Relaxed structures: P-3m1 CaZn2P2(0001) on Fm-3m SrF2(111)

1 cell of CaZn2P2(0001) on 1 of SrF2(111), with [2-1-10] along [10-1]; the film is strained by +2.0% and +2.0% in the plane and −1.0% along its normal. The learned potential PET-MAD placed the film on the substrate, for up to three pairs of terminations. DFT then relaxed up to 6 Å on each side of the interface, with the rest of the substrate held and the rest of the film rigid, and the same atoms of each slab alone.

The strained slab of P-3m1 CaZn2P2(0001) alone (4 Ca, 8 P and 8 Zn atoms), relaxed in r2SCAN+rVV10:
20
Lattice="4.0827 0 0 -2.0414 3.5358 0 0 0 38.4" pbc="T T F"
Zn 2.057 1.174 6.92
P -2.027 3.532 7.25
Ca 0.013 2.349 9.142
P 2.055 1.174 10.892
Zn -2.025 3.532 11.571
Zn 2.058 1.175 13.384
P -2.025 3.532 14.068
Ca 0.016 2.354 15.839
P 2.058 1.175 17.61
Zn -2.025 3.532 18.294
Zn 2.058 1.175 20.106
P -2.025 3.532 20.791
Ca 0.016 2.354 22.562
P 2.058 1.175 24.332
Zn -2.025 3.532 25.017
Zn 2.058 1.175 26.829
P -2.024 3.532 27.512
Ca 0.019 2.356 29.259
P 2.055 1.175 31.153
Zn -2.026 3.533 31.48
